Relaxed structures from a DFT study of the aqueous cleavage of the Si-C bond of Si(OSiH3)(OH)2-CH3 (a cluster model of a low-k organosilicate) by OH⁻; 3 further explicit waters

They can include metastable forms and fragments. Learned potentials proposed many of the starting structures.

The reactants' complex (1 C, 15 H, 7 O and 2 Si atoms, charge -1, singlet), relaxed in B3LYP-D4 in a continuum of water:
25
pbc="F F F"
O 1.467 0.458 0.477
Si 0.477 -0.645 1.07
O -1.014 -0.03 1.49
O 0.185 -1.808 -0.104
Si -1.053 -2.647 -0.767
C 1.099 -1.546 2.571
O 1.487 0.602 -2.123
O -1.724 2.141 -0.062
O -1.155 1.07 -2.561
O 0.834 2.985 0.59
H 1.514 0.548 -1.108
H -1.341 0.724 0.94
H -1.892 -3.29 0.278
H -0.488 -3.7 -1.646
H -1.923 -1.763 -1.586
H 0.359 -2.281 2.928
H 2.031 -2.089 2.343
H 1.308 -0.845 3.395
H 2.015 1.38 -2.354
H -0.869 2.581 0.161
H -1.58 1.784 -0.971
H -0.186 0.879 -2.444
H -1.574 0.198 -2.622
H 1.109 2.009 0.601
H 0.916 3.286 1.506

The products' complex (1 C, 15 H, 7 O and 2 Si atoms, charge -1, singlet), relaxed in B3LYP-D4 in a continuum of water:
25
pbc="F F F"
O 1.667 0.852 -0.405
Si 1.041 0.789 1.122
O 2.219 1.252 2.204
O -0.076 2.008 1.145
Si -1.292 2.73 0.319
C -1.316 -0.622 -1.814
O 0.46 -0.615 1.562
O 0.935 -2.811 0.271
O 2.603 -1.517 -1.427
O -2.113 -0.815 2.12
H 2.036 0.018 -0.788
H 2.679 2.082 2.012
H -0.901 2.985 -1.09
H -1.596 4.023 0.98
H -2.511 1.883 0.333
H -2.193 -0.95 -2.391
H -0.478 -1.31 -1.991
H -1.56 -0.615 -0.743
H 0.109 -3.056 -0.17
H 0.723 -1.956 0.779
H 1.996 -2.09 -0.886
H -1.027 0.391 -2.129
H 2.304 -1.625 -2.342
H -2.57 -0.314 1.429
H -1.138 -0.717 1.898

An intermediate (1 C, 15 H, 7 O and 2 Si atoms, charge -1, singlet), relaxed in B3LYP-D4 in a continuum of water:
25
pbc="F F F"
O -0.38 -1.044 -0.56
Si -0.301 0.664 -0.465
O 0.57 1.447 0.784
O -1.723 0.599 0.631
Si -3.027 -0.36 0.715
C -1.204 1.745 -1.716
O 0.405 -2.155 1.897
O 2.491 -0.224 1.906
O 3.29 -0.96 -0.667
O 1.228 0.55 -1.42
H 0.027 -1.831 1.049
H -0.021 1.653 1.524
H -3.591 -0.689 -0.626
H -2.765 -1.651 1.41
H -4.096 0.338 1.485
H -1.985 1.145 -2.216
H -1.722 2.574 -1.208
H -0.554 2.164 -2.5
H 1.17 -1.554 2.031
H 1.845 0.438 1.562
H 2.907 -0.564 1.081
H 3.062 -1.876 -0.884
H 2.511 -0.414 -0.983
H 0.29 -1.412 -1.153
H 1.574 1.416 -1.679
